AuCdAlTe3 (Cm)

AuCdAlTe3 was derived from CuCdAlTe3 (Cm; itself a constructed crystal) by replacing Cu by Au.

We optimised the atoms and lattice with plane-wave r2SCAN in our DFT code, keeping the symmetry. For comparison we relaxed it with the hybrid HSE06 (our DFT code) and PBEsol (our DFT code).

Computing times, on virtual CPUs of a shared AMD EPYC server
Method | k-points | One run
r2SCAN (our DFT code) | 6×4×6 | 1.7 min on 1 CPU
r2SCAN (GPAW) | 6×4×6 | not given
PBEsol (our DFT code) | 6×4×6 | 78 s on 1 CPU
SCAN (GPAW) | 6×4×6 | not given
HSE06 (our DFT code) | 4×3×4 | 73 s on 2 CPUs
HISS (our DFT code) | 4×3×4 | 58 s on 2 CPUs
One run is the wall time to compute the 6-atom cell from scratch, at fixed geometry with those k-points, plus any analysis of its bands, orbitals and charges, which differs between methods. Semilocal runs correct the energies, forces and stresses of HSE06 (our DFT code) and HISS (our DFT code) for a coarse k-mesh, and a single run's time leaves them out.

Spin-orbit coupling is left out of the properties listed below, though the crystal holds Te. The HSE06 k-mesh is coarse, which can put its gap about 0.05 eV off.

The crystal is monoclinic (Cm). Its primitive cell in JSON:
{"lattice_angstrom": [[0.0, 4.4795, 0.0], [-2.7311, 0.0, 5.7644], [7.3982, -2.2398, -0.027]], "species": ["Al", "Au", "Cd", "Te", "Te", "Te"], "fractional": [[0.3391, 0.3683, 0.6781], [0.9957, 0.9959, 0.9914], [0.6718, 0.6828, 0.3435], [0.8414, 0.1292, 0.6828], [0.4981, 0.7611, 0.9962], [0.1717, 0.4138, 0.3433]]}

Al has 4 Te at 2.59 to 2.72 Å; Cd has 4 Te at 2.82 to 2.87 Å.

At 0 K, r2SCAN finds no imaginary vibration at the zone centre.

Band gap (eV): r2SCAN gives 0.35, HSE06 gives 0.74, PBEsol gives 0.00
Formation energy (eV/atom): r2SCAN gives −0.402, HSE06 gives −0.452, PBEsol gives −0.266
Volume per atom (Å³): r2SCAN gives 31.78, HSE06 gives 31.79, PBEsol gives 31.08
Bulk modulus (GPa): PBEsol gives 50
Harmonic-mean electron mass (m_e): r2SCAN gives 0.065, HSE06 gives 0.087
Shear modulus (GPa): PBEsol gives 17

In r2SCAN the gap is direct; the valence edge is mainly Te p and Au d. The hybrid HISS in our DFT code disagrees on the band gap, giving 1.11 eV. GAM in the program VASP disagrees on the bulk modulus, giving 25 GPa.